Relaxed structures from a DFT study of N on O's site in amorphous In-Ga-Zn oxide (In:Ga:Zn = 2:1:2)

They can include metastable forms and reference structures, such as a clean host or a free molecule. Learned potentials proposed many of the starting structures, and made any amorphous part.

A periodic cell (Ga14In28NO90Zn28, charge +1), relaxed in r2SCAN:
161
Lattice="12.7228 0 0 0 12.7228 0 0 0 12.7228" pbc="T T T"
In 8.044 3.718 0.06
Zn 5.893 5.815 0.057
Ga 1.901 0.221 0.242
O 4.881 9.239 0.21
O 2.847 11.362 0.165
Zn 1.025 6.797 0.324
Ga 4.666 11.248 0.293
O 5.169 0.66 0.421
Zn 8.954 0.93 0.375
O 5.952 3.832 0.372
O 3.256 3.93 0.622
In 8.545 7.039 0.6
O 7.737 9.138 0.585
Zn 1.558 9.841 0.595
O 12.463 2.715 0.674
Ga 1.537 3.024 0.946
O 7.932 12.043 0.885
O 12.45 8.105 1.136
Ga 11.424 12.274 1.067
O 9.066 5.087 1.23
O 10.547 10.578 1.263
O 0.517 12.186 1.286
In 4.619 2.506 1.425
Ga 8.668 10.514 1.441
O 2.459 1.459 1.546
O 6.468 6.777 1.61
O 7.815 2.057 1.72
O 2.398 6.864 1.705
O 10.392 0.766 2.009
In 5.884 8.823 2.024
In 6.487 0.258 2.118
Zn 3.111 5.185 2.123
O 5.324 11.075 2.07
Zn 11.553 2.387 2.263
O 9.634 7.585 2.392
O 1.495 4.075 2.523
Ga 11.492 7.793 2.644
O 1.86 9.68 2.614
Zn 1.239 0.142 2.98
In 9.799 5.373 3.114
Ga 2.572 8.007 3.079
Zn 3.68 10.743 3.158
O 5.08 1.604 3.266
O 8.664 10.281 3.275
O 11.72 6.168 3.434
In 8.904 1.901 3.541
O 10.436 3.416 3.483
O 4.409 4.949 3.483
O 4.227 8.773 3.491
In 6.253 5.949 3.57
O 0.202 1.715 3.695
Zn 10.569 10.806 3.72
O 6.805 8.115 3.833
O 11.679 9.109 3.92
O 12.227 11.823 3.875
O 7.482 0.326 3.976
Zn 8.708 8.332 3.973
Zn 0.659 10.267 4.033
O 2.738 12.148 4.02
Ga 1.27 3.192 4.062
O 8.069 5.337 4.281
Zn 3.562 1.117 4.57
O 2.079 7.073 4.661
Zn 0.186 6.091 4.911
Zn 6.218 1.633 5.009
In 7.8 11.297 5.022
Zn 3.475 5.554 5.095
O 10.107 1.455 5.25
O 5.82 10.647 5.172
In 11.971 0.638 5.268
O 2.522 2.601 5.255
O 0.287 4.205 5.285
Zn 11.151 3.392 5.377
In 5.503 8.552 5.424
O 7.727 2.709 5.459
O 5.276 6.394 5.531
O 9.472 7.718 5.599
O 9.774 10.716 5.579
Zn 8.359 4.497 6.018
In 11.191 8.823 5.991
O 0.728 9.896 5.971
O 4.883 0.734 6.091
In 4.285 11.339 6.405
O 12.584 7.265 6.452
In 1.863 8.219 6.479
O 10.19 4.513 6.58
Zn 8.796 1.644 6.73
O 3.799 9.091 6.681
O 2.757 5.12 6.876
O 8.022 12.485 6.863
O 12.301 2.208 7.014
In 1.407 3.407 7.02
Zn 8.348 7.293 7.035
O 11.779 12.316 7.016
O 6.702 8.44 7.241
O 2.684 12.266 7.197
In 5.606 5.315 7.268
In 0.895 11.38 7.502
In 9.88 11.426 7.568
O 5.364 3.34 7.66
O 7.653 5.53 7.677
O 10.702 9.526 7.878
In 4.276 1.487 7.996
O 5.373 10.955 8.231
Zn 12.646 6.631 8.267
Ga 6.877 12.05 8.291
O 9.77 2.059 8.376
In 10.886 3.898 8.415
O 0.161 4.725 8.435
Ga 11.675 1.119 8.495
O 2.394 2.313 8.533
O 1.796 7.43 8.496
Ga 2.889 5.906 8.569
O 4.608 6.532 8.587
In 4.941 8.614 8.584
O 6.239 0.926 8.903
Zn 7.684 9.123 8.936
O 8.998 7.646 9.031
O 8.204 10.964 9.034
O 0.502 0.122 9.148
O 0.432 10.174 9.093
Zn 6.402 3.032 9.226
O 10.569 12.455 9.319
Ga 10.494 8.691 9.473
O 3.706 0.226 9.797
Ga 2.021 0.968 9.774
In 8.27 5.734 9.828
O 11.92 2.564 9.927
O 11.975 7.602 9.877
Zn 4.156 11.112 9.911
O 2.553 4.872 10.01
O 10.324 5.209 9.973
O 3.512 9.303 10.007
Zn 9.004 2.067 10.23
O 7.843 3.676 10.202
O 6.359 8.548 10.163
In 1.399 8.811 10.209
In 0.704 4.031 10.413
In 12.117 11.498 10.464
O 4.987 2.62 10.559
Zn 9.148 11.813 10.623
O 10.311 10.052 10.769
O 8.002 0.569 11.09
In 5.84 0.749 11.091
Ga 11.29 6.27 11.111
In 4.004 4.2 11.37
O 5.57 11.34 11.372
N 1.327 1.291 11.496
O 1.804 2.703 11.711
O 4.435 6.196 11.698
Zn 3.907 8.007 11.745
Zn 6.505 9.538 11.734
Zn 11.608 1.928 11.829
O 0.097 5.548 11.801
O 7.629 5.914 11.789
O 0.243 10.181 11.858
O 10.222 7.432 12.042
O 11.114 12.686 12.002
O 9.641 2.495 12.083
O 1.992 8.202 12.075
In 11.244 9.199 12.527

A periodic cell (Ga14In28NO90Zn28, charge +1), relaxed in HSE06:
161
Lattice="12.7228 0 0 0 12.7228 0 0 0 12.7228" pbc="T T T"
Zn 5.931 5.756 0.035
Ga 1.904 0.24 0.231
O 4.872 9.239 0.212
O 2.852 11.385 0.158
In 8.09 3.683 0.296
Zn 1.007 6.825 0.33
Ga 4.665 11.254 0.296
O 5.199 0.671 0.432
Zn 8.972 0.902 0.383
O 6.032 3.835 0.536
O 3.287 3.905 0.619
In 8.549 7.03 0.599
O 7.73 9.138 0.591
Zn 1.554 9.87 0.583
O 12.464 2.715 0.683
Ga 1.54 3.018 0.949
O 7.926 12.039 0.897
Ga 11.429 12.266 1.044
O 12.422 8.113 1.138
O 10.536 10.581 1.231
O 9.131 5.124 1.281
O 0.518 12.192 1.263
In 4.636 2.496 1.424
Ga 8.666 10.51 1.445
O 2.459 1.462 1.539
O 6.479 6.778 1.592
O 2.392 6.863 1.704
O 7.862 2.032 1.782
O 10.409 0.754 1.992
In 5.876 8.808 2.011
In 6.493 0.245 2.132
Zn 3.12 5.182 2.103
O 5.322 11.074 2.063
Zn 11.547 2.381 2.276
O 9.624 7.604 2.392
O 1.514 4.063 2.519
Ga 11.471 7.812 2.648
O 1.849 9.675 2.611
Zn 1.224 0.143 2.965
Ga 2.572 8.01 3.068
Zn 3.669 10.739 3.142
In 9.808 5.389 3.174
O 5.093 1.598 3.258
O 8.666 10.301 3.28
O 10.426 3.417 3.502
O 4.409 4.999 3.478
O 11.704 6.2 3.46
O 4.227 8.774 3.472
In 8.919 1.886 3.592
In 6.253 5.96 3.558
O 0.201 1.717 3.7
O 6.786 8.114 3.825
Zn 10.568 10.819 3.753
O 11.667 9.116 3.936
O 12.233 11.829 3.886
O 7.484 0.312 3.983
Zn 8.692 8.352 3.961
Zn 0.656 10.267 4.048
O 2.727 12.149 3.993
Ga 1.276 3.185 4.059
O 8.051 5.322 4.273
Zn 3.563 1.1 4.561
O 2.079 7.098 4.66
Zn 0.201 6.094 4.913
Zn 6.223 1.624 5.006
In 7.792 11.3 5.037
Zn 3.479 5.589 5.095
O 2.516 2.585 5.249
O 5.828 10.634 5.192
In 12 0.636 5.28
O 10.132 1.425 5.251
O 0.298 4.205 5.274
Zn 11.17 3.383 5.395
In 5.498 8.546 5.422
O 7.744 2.685 5.474
O 5.282 6.398 5.538
O 9.449 7.723 5.589
O 9.745 10.707 5.591
Zn 8.347 4.495 6.025
In 11.171 8.793 5.988
O 0.756 9.901 5.982
O 4.883 0.711 6.08
O 12.582 7.275 6.45
In 4.3 11.316 6.423
In 1.86 8.226 6.479
O 10.179 4.469 6.6
Zn 8.831 1.63 6.739
O 3.802 9.08 6.679
O 2.72 5.13 6.86
O 8.029 12.482 6.875
O 12.336 2.177 6.989
In 1.406 3.402 7.009
Zn 8.315 7.316 7.027
O 11.792 12.299 7.009
O 6.677 8.459 7.245
O 2.694 12.238 7.189
In 5.598 5.314 7.269
In 0.9 11.381 7.507
O 5.272 3.352 7.648
O 7.626 5.563 7.63
In 9.891 11.409 7.564
O 10.704 9.509 7.865
In 4.247 1.456 7.953
O 5.382 10.962 8.235
Zn 12.642 6.621 8.262
Ga 6.881 12.06 8.296
O 9.837 2.014 8.375
In 10.858 3.891 8.441
O 0.138 4.71 8.429
Ga 11.674 1.113 8.486
O 2.397 2.306 8.508
Ga 2.872 5.901 8.547
O 1.79 7.432 8.485
O 4.587 6.525 8.574
In 4.928 8.6 8.586
O 6.203 0.923 8.906
Zn 7.663 9.125 8.943
O 8.983 7.65 9.037
O 8.201 10.963 9.026
O 0.453 10.189 9.103
O 0.498 0.129 9.155
Zn 6.349 3.015 9.187
O 10.586 12.418 9.303
Ga 10.488 8.687 9.464
O 3.699 0.247 9.781
Ga 2.014 0.983 9.763
In 8.288 5.726 9.818
O 11.918 2.576 9.945
O 7.917 3.689 9.879
O 11.969 7.607 9.868
Zn 4.17 11.128 9.902
O 2.523 4.872 9.99
O 10.341 5.232 9.965
O 3.509 9.313 9.986
Zn 8.969 2.102 10.244
O 6.335 8.558 10.166
In 1.414 8.817 10.191
In 0.672 4.049 10.412
In 12.117 11.494 10.458
Zn 9.158 11.823 10.594
O 5.075 2.675 10.666
O 10.316 10.041 10.758
O 8.001 0.571 11.077
In 5.851 0.759 11.1
Ga 11.288 6.289 11.11
In 3.939 4.202 11.351
O 5.561 11.358 11.38
N 1.368 1.329 11.492
O 1.785 2.728 11.707
O 4.446 6.164 11.713
Zn 6.489 9.543 11.74
Zn 11.589 1.947 11.842
O 0.089 5.561 11.796
O 7.68 5.841 11.797
Zn 3.9 7.979 11.768
O 0.225 10.19 11.858
O 10.219 7.44 12.048
O 11.111 12.7 11.988
O 9.587 2.518 12.108
O 1.984 8.213 12.056
In 11.238 9.203 12.516

A periodic cell (Ga14In28NO90Zn28, net moment 1 μB), relaxed in r2SCAN:
161
Lattice="12.7228 0 0 0 12.7228 0 0 0 12.7228" pbc="T T T"
Zn 5.836 5.676 0.038
O 4.939 9.153 0.151
Zn 8.936 0.859 0.273
Zn 0.997 6.754 0.317
Ga 4.741 11.135 0.287
O 5.235 0.634 0.42
In 8.05 3.697 0.376
O 12.536 2.53 0.538
O 3.296 3.85 0.521
Ga 1.938 12.633 0.464
In 8.522 6.983 0.598
O 7.764 9.114 0.569
Ga 1.62 2.871 0.683
Zn 1.433 9.637 0.69
O 2.955 11.118 0.732
O 6.066 3.956 0.94
O 7.965 12.005 0.876
O 12.443 8.122 1.13
Ga 11.404 12.292 1.134
O 9.226 5.107 1.27
O 10.552 10.581 1.324
O 2.523 1.38 1.412
In 4.649 2.461 1.383
O 6.486 6.758 1.538
Ga 8.674 10.475 1.466
O 0.465 12.077 1.47
O 7.89 1.971 1.727
O 2.34 6.801 1.722
Zn 3.044 5.081 2.036
In 5.904 8.785 2.003
In 6.518 0.199 2.128
O 10.449 0.823 2.081
O 5.435 11 2.05
Zn 11.68 2.428 2.232
O 1.469 3.908 2.349
O 9.641 7.609 2.388
Ga 11.491 7.829 2.654
O 1.758 9.578 2.707
Zn 3.571 10.731 2.916
Zn 1.172 0.051 3.146
Ga 2.574 7.948 3.091
O 5.106 1.563 3.236
In 9.84 5.392 3.194
O 8.67 10.281 3.311
O 4.312 4.998 3.449
O 11.749 6.208 3.448
O 4.22 8.756 3.412
In 9.014 1.837 3.507
O 10.522 3.419 3.479
In 6.219 5.876 3.482
O 0.229 1.702 3.697
O 6.797 8.053 3.8
Zn 10.563 10.811 3.773
O 7.528 0.312 3.976
Ga 1.312 3.192 3.99
Zn 8.687 8.322 3.958
O 11.661 9.113 3.971
O 12.214 11.815 4.005
O 2.784 12.11 4.018
Zn 0.636 10.239 4.131
O 8.041 5.301 4.233
Zn 3.593 1.12 4.509
O 2.067 7.112 4.7
Zn 0.206 6.138 4.938
Zn 6.255 1.636 4.957
Zn 3.446 5.595 5.076
O 5.865 10.625 5.142
In 7.823 11.303 5.072
O 10.084 1.429 5.249
O 2.544 2.597 5.209
O 0.352 4.243 5.208
In 11.966 0.695 5.311
Zn 11.206 3.437 5.404
In 5.491 8.537 5.372
O 7.705 2.725 5.497
O 5.268 6.385 5.483
O 9.446 7.703 5.585
O 9.781 10.702 5.65
O 4.915 0.736 6.026
Zn 8.299 4.521 6.017
In 11.121 8.842 6.035
O 0.762 10.029 6.07
In 4.317 11.348 6.311
O 12.559 7.329 6.452
In 1.84 8.319 6.481
O 10.14 4.497 6.572
O 3.805 9.146 6.624
Zn 8.787 1.656 6.715
O 2.697 5.19 6.841
O 12.31 2.258 6.908
O 8.037 12.498 6.889
In 1.406 3.438 7.001
Zn 8.278 7.344 7.002
O 11.775 12.363 7.057
In 5.545 5.325 7.247
O 6.689 8.539 7.207
O 2.823 12.326 7.268
O 7.577 5.622 7.593
In 0.957 11.563 7.577
O 5.185 3.384 7.708
In 9.925 11.455 7.65
In 4.161 1.429 7.905
O 10.746 9.545 7.941
O 5.348 11.02 8.228
O 9.853 1.935 8.327
Zn 12.606 6.661 8.267
Ga 6.878 12.089 8.309
O 0.031 4.74 8.379
Ga 11.68 1.161 8.47
In 10.714 3.912 8.462
Ga 2.849 6.039 8.49
O 4.567 6.643 8.499
O 1.734 7.544 8.469
O 2.444 2.459 8.56
In 4.934 8.723 8.564
O 6.18 0.964 8.881
Zn 7.693 9.157 8.912
O 0.609 0.459 9.019
O 8.982 7.66 9.02
O 8.21 10.996 9.039
Zn 6.368 3.029 9.156
O 0.551 10.403 9.204
O 10.714 12.414 9.428
O 8.078 3.68 9.518
Ga 10.459 8.721 9.528
In 8.24 5.748 9.803
O 3.744 0.431 9.923
O 11.972 7.65 9.908
Zn 4.064 11.251 9.851
Ga 2.023 1.258 10.047
O 11.83 2.621 9.98
O 2.412 5.115 9.955
O 10.308 5.281 9.987
O 3.489 9.405 9.983
O 6.372 8.525 10.125
Zn 8.887 2.052 10.166
In 1.372 8.879 10.232
In 0.627 4.102 10.345
In 12.388 11.755 10.623
Zn 9.244 11.791 10.652
O 10.184 10.013 10.844
O 5.343 2.846 10.85
O 7.991 0.525 11.027
In 5.796 0.762 11.069
Ga 11.271 6.309 11.133
In 3.783 4.155 11.18
O 1.926 2.775 11.339
O 5.521 11.325 11.341
N 1.355 0.116 11.46
O 4.437 6.104 11.636
Zn 3.913 7.925 11.73
Zn 6.543 9.508 11.694
Zn 11.36 2.052 11.818
O 0.035 5.524 11.84
O 7.64 5.691 11.807
O 0.217 10.114 11.906
O 9.463 2.55 12.045
O 10.994 0.034 12.105
O 10.178 7.432 12.065
O 2.005 8.14 12.055
In 11.179 9.222 12.532

A periodic cell (Ga14In28NO90Zn28, net moment 1 μB), relaxed in HSE06:
161
Lattice="12.7228 0 0 0 12.7228 0 0 0 12.7228" pbc="T T T"
Zn 5.95 5.681 0.002
O 4.888 9.043 0.205
Zn 8.916 0.856 0.267
Zn 0.904 6.784 0.312
Ga 4.64 10.962 0.274
In 8.155 3.709 0.421
Ga 1.865 12.573 0.445
O 5.303 0.813 0.462
O 12.538 2.542 0.545
O 3.352 3.697 0.598
In 8.547 7.014 0.59
O 7.726 9.129 0.574
Zn 1.296 9.685 0.744
O 2.89 11.072 0.724
Ga 1.633 2.798 0.754
O 7.953 12.008 0.897
O 6.232 4.083 1.079
O 12.423 8.158 1.144
Ga 11.371 12.257 1.107
O 9.313 5.157 1.23
O 10.516 10.554 1.271
O 0.412 11.94 1.444
O 2.33 1.247 1.526
In 4.878 2.593 1.472
O 6.528 6.804 1.533
Ga 8.659 10.474 1.466
O 2.471 6.858 1.588
O 7.907 1.986 1.734
Zn 3.045 5.076 1.994
In 5.935 8.798 2.045
O 5.388 10.99 2.01
In 6.488 0.168 2.113
O 10.441 0.795 2.064
Zn 11.652 2.406 2.222
O 1.474 3.934 2.349
O 9.632 7.635 2.384
Ga 11.466 7.873 2.667
O 1.743 9.541 2.736
Zn 3.543 10.723 2.946
Zn 1.183 0.125 3.049
Ga 2.6 7.936 3.067
In 9.857 5.399 3.17
O 5.12 1.576 3.266
O 8.665 10.292 3.309
O 10.491 3.423 3.449
O 4.331 5.029 3.403
In 6.242 5.873 3.443
O 11.74 6.246 3.44
O 4.229 8.758 3.402
In 9.004 1.823 3.51
O 0.202 1.731 3.701
O 6.792 8.046 3.825
Zn 10.562 10.838 3.804
O 7.515 0.299 3.949
Ga 1.299 3.202 3.984
Zn 8.682 8.333 3.961
O 11.652 9.139 3.99
O 12.221 11.838 3.995
O 2.747 12.111 4.014
O 8.059 5.306 4.192
Zn 0.652 10.284 4.156
Zn 3.583 1.103 4.512
O 2.083 7.09 4.659
Zn 0.207 6.142 4.925
Zn 6.264 1.624 4.972
Zn 3.475 5.591 5.068
In 7.816 11.319 5.072
O 10.118 1.439 5.225
O 2.531 2.602 5.191
O 0.346 4.249 5.2
O 5.875 10.617 5.151
In 11.992 0.691 5.309
Zn 11.203 3.423 5.37
In 5.498 8.521 5.392
O 7.731 2.716 5.467
O 5.29 6.356 5.479
O 9.433 7.706 5.59
O 9.756 10.715 5.647
O 4.902 0.74 6.042
Zn 8.318 4.526 5.983
In 11.109 8.815 6.025
O 0.829 10.029 6.079
In 4.351 11.337 6.347
O 12.58 7.344 6.433
In 1.866 8.305 6.465
O 10.156 4.477 6.56
O 3.822 9.125 6.6
Zn 8.832 1.674 6.702
O 2.703 5.187 6.837
O 12.327 2.258 6.905
O 8.055 12.533 6.873
In 1.415 3.443 6.984
Zn 8.265 7.355 7.016
O 11.806 12.357 7.043
O 6.657 8.519 7.219
In 5.559 5.337 7.26
O 2.861 12.278 7.333
O 7.587 5.607 7.571
In 0.98 11.539 7.593
In 9.948 11.458 7.63
O 5.185 3.404 7.728
In 4.175 1.452 7.912
O 10.715 9.534 7.901
O 5.412 11.053 8.209
O 9.883 1.962 8.33
Zn 12.629 6.674 8.255
Ga 6.913 12.136 8.301
In 10.778 3.908 8.429
O 0.066 4.747 8.383
Ga 11.702 1.16 8.457
O 2.436 2.454 8.533
Ga 2.857 6.009 8.501
O 4.567 6.63 8.512
O 1.756 7.527 8.456
In 4.89 8.714 8.589
O 6.186 0.975 8.919
Zn 7.664 9.187 8.894
O 0.622 0.448 9.009
O 8.955 7.667 9.016
O 8.235 11.016 8.999
Zn 6.337 3.034 9.202
O 0.463 10.379 9.184
O 10.721 12.421 9.399
O 8.046 3.687 9.543
Ga 10.447 8.721 9.492
O 3.387 9.599 9.735
Zn 4.068 11.359 9.747
In 8.268 5.734 9.77
O 3.764 0.521 9.937
O 10.317 5.264 9.942
O 11.938 7.638 9.866
Ga 2.019 1.27 10.033
O 11.873 2.627 9.977
O 2.451 5.074 9.97
O 6.344 8.569 10.098
Zn 8.884 2.071 10.167
In 1.441 8.934 10.189
In 0.645 4.109 10.353
Zn 9.247 11.796 10.622
In 12.374 11.753 10.599
O 10.153 9.997 10.809
O 5.377 2.863 10.922
O 7.993 0.527 11.034
In 5.797 0.768 11.125
Ga 11.259 6.311 11.084
In 3.752 4.06 11.233
N 1.343 0.107 11.434
O 1.924 2.767 11.361
O 5.447 11.332 11.404
Zn 6.465 9.449 11.706
Zn 11.38 2.049 11.815
O 0.011 5.53 11.814
O 7.693 5.745 11.777
O 4.376 5.96 11.813
O 0.18 10.125 11.879
O 9.48 2.549 12.046
O 1.914 8.158 12.024
O 10.993 0.03 12.084
O 10.201 7.431 12.06
Zn 3.698 7.612 12.333
In 11.161 9.226 12.482

A periodic cell (Ga14In28NO90Zn28, charge -1), relaxed in r2SCAN:
161
Lattice="12.7228 0 0 0 12.7228 0 0 0 12.7228" pbc="T T T"
Zn 5.821 5.688 0.054
O 4.944 9.114 0.168
Zn 8.911 0.863 0.271
Zn 0.999 6.725 0.319
Ga 4.733 11.078 0.34
Ga 1.997 12.557 0.299
O 5.279 0.673 0.397
In 8.03 3.691 0.362
O 12.525 2.572 0.507
O 3.298 3.815 0.484
Ga 1.623 2.824 0.649
In 8.518 6.967 0.599
O 7.764 9.105 0.56
Zn 1.412 9.62 0.694
O 2.98 11.06 0.893
O 7.971 12 0.874
O 6.064 3.985 0.983
O 12.421 8.089 1.112
Ga 11.425 12.285 1.081
O 2.491 1.304 1.335
O 9.213 5.087 1.274
O 10.55 10.588 1.292
O 0.496 12.069 1.338
In 4.667 2.454 1.36
Ga 8.673 10.466 1.452
O 6.496 6.757 1.55
O 7.884 1.977 1.726
O 2.324 6.759 1.739
O 10.448 0.835 1.987
Zn 3.062 5.045 2.015
In 5.91 8.779 2.024
In 6.515 0.193 2.113
O 5.484 10.982 2.067
Zn 11.682 2.438 2.203
O 1.504 3.861 2.325
O 9.631 7.588 2.389
Ga 11.486 7.811 2.646
O 1.705 9.522 2.714
Zn 3.542 10.716 2.92
Zn 1.227 0.097 2.983
Ga 2.561 7.923 3.097
O 5.094 1.555 3.223
In 9.832 5.375 3.198
O 8.67 10.261 3.294
O 11.744 6.19 3.443
O 4.2 8.755 3.408
In 9.028 1.822 3.489
O 10.53 3.407 3.472
O 4.308 5.01 3.451
In 6.214 5.878 3.498
O 0.245 1.695 3.651
Zn 10.564 10.8 3.747
O 6.787 8.051 3.823
O 12.211 11.822 3.896
O 7.54 0.299 3.952
Ga 1.315 3.186 3.978
Zn 8.683 8.308 3.961
O 11.649 9.101 3.951
O 2.755 12.126 3.976
Zn 0.626 10.261 4.115
O 8.036 5.298 4.246
Zn 3.575 1.105 4.518
O 2.063 7.098 4.714
Zn 6.269 1.641 4.911
Zn 0.204 6.129 4.934
Zn 3.444 5.583 5.091
O 5.846 10.637 5.104
In 7.82 11.282 5.053
O 10.122 1.391 5.21
O 2.558 2.618 5.196
O 0.35 4.232 5.193
In 12.015 0.658 5.265
Zn 11.211 3.393 5.415
In 5.47 8.556 5.396
O 7.738 2.703 5.46
O 5.254 6.4 5.489
O 9.454 7.686 5.58
O 9.8 10.687 5.624
O 4.933 0.783 6.015
Zn 8.285 4.504 6.028
In 11.133 8.838 6.019
O 0.717 10.009 6.049
In 4.331 11.388 6.328
O 12.549 7.308 6.449
In 1.823 8.319 6.489
O 10.128 4.444 6.58
O 3.77 9.188 6.629
Zn 8.813 1.617 6.674
O 8.071 12.475 6.842
O 12.327 2.223 6.872
O 2.701 5.2 6.859
In 1.401 3.438 6.994
Zn 8.277 7.358 6.999
O 11.81 12.344 7.023
O 2.77 12.401 7.136
O 6.68 8.532 7.202
In 5.537 5.436 7.306
O 7.584 5.625 7.594
In 9.951 11.439 7.632
In 0.98 11.552 7.563
O 5.21 3.475 7.758
In 4.205 1.511 7.873
O 10.711 9.506 7.926
O 5.408 11.038 8.131
O 9.865 1.863 8.301
Zn 12.583 6.631 8.262
Ga 6.904 12.093 8.273
O 0.011 4.713 8.37
Ga 11.693 1.13 8.451
O 2.437 2.474 8.541
In 10.66 3.875 8.488
Ga 2.852 6.066 8.505
O 4.528 6.78 8.501
O 1.695 7.532 8.476
In 4.887 8.918 8.606
O 6.35 1.02 8.845
Zn 7.675 9.167 8.893
O 0.623 0.48 9.048
O 8.954 7.65 9.021
O 8.237 10.996 9.008
Zn 6.445 3.05 9.146
O 0.527 10.351 9.141
O 10.787 12.347 9.408
O 8.192 3.671 9.458
Ga 10.436 8.705 9.523
O 3.91 0.561 9.777
In 8.261 5.745 9.807
O 2.438 5.083 9.947
O 11.959 7.641 9.908
O 11.805 2.619 9.963
O 10.325 5.295 9.978
Ga 2.11 1.205 10.051
Zn 8.873 1.982 10.139
O 6.345 8.584 10.12
O 3.419 9.441 10.053
In 1.317 8.848 10.244
In 0.653 4.049 10.309
Zn 3.47 11.385 10.382
Zn 9.312 11.764 10.621
In 12.577 11.78 10.622
O 5.45 2.879 10.87
O 10.088 9.939 10.861
O 8.026 0.464 11.043
In 5.799 0.728 11.001
Ga 11.297 6.288 11.138
In 3.827 4.13 11.152
N 1.879 12.382 11.216
O 1.927 2.696 11.317
O 5.39 11.329 11.367
O 4.436 6.098 11.632
Zn 3.899 7.929 11.699
Zn 6.523 9.535 11.699
Zn 11.346 2.052 11.801
O 0.068 5.494 11.81
O 7.627 5.669 11.8
O 0.188 10.053 11.882
O 11.137 0.026 12.03
O 9.442 2.534 12.026
O 10.183 7.381 12.079
O 1.994 8.113 12.067
In 11.15 9.198 12.517

A periodic cell (Ga14In28NO90Zn28, charge -1), relaxed in HSE06:
161
Lattice="12.7228 0 0 0 12.7228 0 0 0 12.7228" pbc="T T T"
Zn 5.942 5.673 0.024
O 4.901 9.016 0.218
Zn 8.899 0.858 0.267
Zn 0.92 6.773 0.308
Ga 4.645 10.933 0.339
Ga 1.933 12.516 0.286
O 5.349 0.818 0.427
In 8.146 3.7 0.402
O 12.538 2.589 0.517
O 3.361 3.692 0.561
In 8.544 6.995 0.594
O 7.729 9.117 0.564
Ga 1.642 2.776 0.707
Zn 1.278 9.692 0.748
O 2.922 11.025 0.892
O 7.964 12.001 0.893
O 6.23 4.076 1.091
O 12.408 8.133 1.125
Ga 11.403 12.252 1.058
O 9.3 5.134 1.242
O 10.518 10.564 1.241
O 0.454 11.927 1.328
O 2.334 1.202 1.404
In 4.88 2.57 1.434
O 6.536 6.792 1.548
Ga 8.662 10.464 1.451
O 2.462 6.824 1.599
O 7.913 1.986 1.733
O 10.453 0.805 1.981
Zn 3.062 5.049 1.987
O 5.447 10.969 2.035
In 6.494 0.161 2.102
In 5.943 8.789 2.061
Zn 11.665 2.414 2.197
O 1.507 3.89 2.331
O 9.626 7.614 2.386
Ga 11.465 7.851 2.653
O 1.691 9.49 2.748
Zn 1.225 0.127 2.922
Zn 3.514 10.707 2.939
Ga 2.59 7.914 3.067
O 5.112 1.563 3.245
In 9.851 5.381 3.181
O 8.664 10.272 3.293
O 10.508 3.409 3.45
O 4.331 5.035 3.412
O 11.741 6.223 3.427
O 4.213 8.755 3.392
In 9.022 1.81 3.495
In 6.239 5.876 3.469
O 0.232 1.707 3.655
O 6.789 8.044 3.844
Zn 10.556 10.823 3.78
O 7.53 0.287 3.932
O 12.212 11.832 3.907
Ga 1.309 3.187 3.973
Zn 8.685 8.321 3.967
O 11.634 9.122 3.967
O 2.728 12.125 3.972
Zn 0.633 10.284 4.143
O 8.056 5.296 4.208
Zn 3.571 1.087 4.525
O 2.08 7.075 4.667
Zn 6.276 1.623 4.931
Zn 0.209 6.128 4.914
Zn 3.475 5.582 5.083
O 5.852 10.63 5.115
In 7.809 11.297 5.06
O 10.146 1.398 5.192
O 2.55 2.618 5.183
O 0.35 4.235 5.183
In 12.032 0.661 5.264
O 7.757 2.694 5.441
Zn 11.212 3.387 5.388
In 5.485 8.542 5.411
O 5.279 6.373 5.487
O 9.454 7.679 5.58
O 9.767 10.694 5.626
O 4.921 0.78 6.035
Zn 8.305 4.504 6
In 11.126 8.812 6.011
O 0.762 9.996 6.064
O 12.57 7.316 6.424
In 4.35 11.37 6.361
In 1.85 8.3 6.465
O 10.146 4.434 6.57
O 3.788 9.161 6.594
Zn 8.848 1.631 6.671
O 8.08 12.505 6.837
O 12.338 2.231 6.867
O 2.704 5.2 6.854
In 1.413 3.442 6.98
Zn 8.275 7.357 7.007
O 11.827 12.342 7.009
O 6.671 8.512 7.2
O 2.784 12.357 7.171
In 5.55 5.436 7.313
O 7.591 5.606 7.574
In 9.965 11.439 7.616
In 0.987 11.526 7.581
O 5.197 3.482 7.765
In 4.202 1.514 7.885
O 10.669 9.492 7.886
O 5.458 11.032 8.111
Zn 12.608 6.65 8.246
O 9.893 1.907 8.307
Ga 6.92 12.116 8.268
Ga 11.702 1.129 8.433
O 0.05 4.728 8.369
O 2.427 2.469 8.523
In 10.742 3.879 8.454
Ga 2.863 6.048 8.511
O 4.534 6.768 8.501
O 1.717 7.524 8.458
In 4.852 8.915 8.617
O 6.333 1.01 8.885
Zn 7.652 9.183 8.871
O 0.621 0.478 9.033
O 8.934 7.647 9.021
O 8.251 11.007 8.974
O 0.41 10.343 9.126
Zn 6.397 3.046 9.182
O 10.775 12.364 9.381
O 8.133 3.673 9.498
Ga 10.425 8.705 9.491
O 3.904 0.633 9.812
In 8.285 5.724 9.776
O 3.293 9.665 9.764
O 10.332 5.272 9.942
O 11.93 7.634 9.866
Ga 2.083 1.232 10.049
O 11.853 2.639 9.965
O 2.473 5.063 9.959
Zn 8.875 2.008 10.145
O 6.318 8.623 10.09
In 1.371 8.914 10.193
In 0.669 4.076 10.318
Zn 3.448 11.475 10.318
Zn 9.3 11.766 10.586
In 12.557 11.788 10.602
O 10.061 9.929 10.827
O 5.452 2.884 10.922
O 8.028 0.473 11.05
In 5.8 0.737 11.052
Ga 11.283 6.295 11.09
In 3.789 4.041 11.199
N 1.835 12.412 11.204
O 1.933 2.72 11.339
O 5.334 11.338 11.435
Zn 6.451 9.476 11.707
Zn 11.379 2.054 11.799
O 0.047 5.515 11.789
O 7.689 5.714 11.78
O 4.399 5.955 11.786
O 0.159 10.061 11.849
O 11.147 0.03 12.017
O 9.471 2.531 12.03
O 1.925 8.143 12.022
O 10.206 7.386 12.075
Zn 3.712 7.611 12.284
In 11.136 9.207 12.466
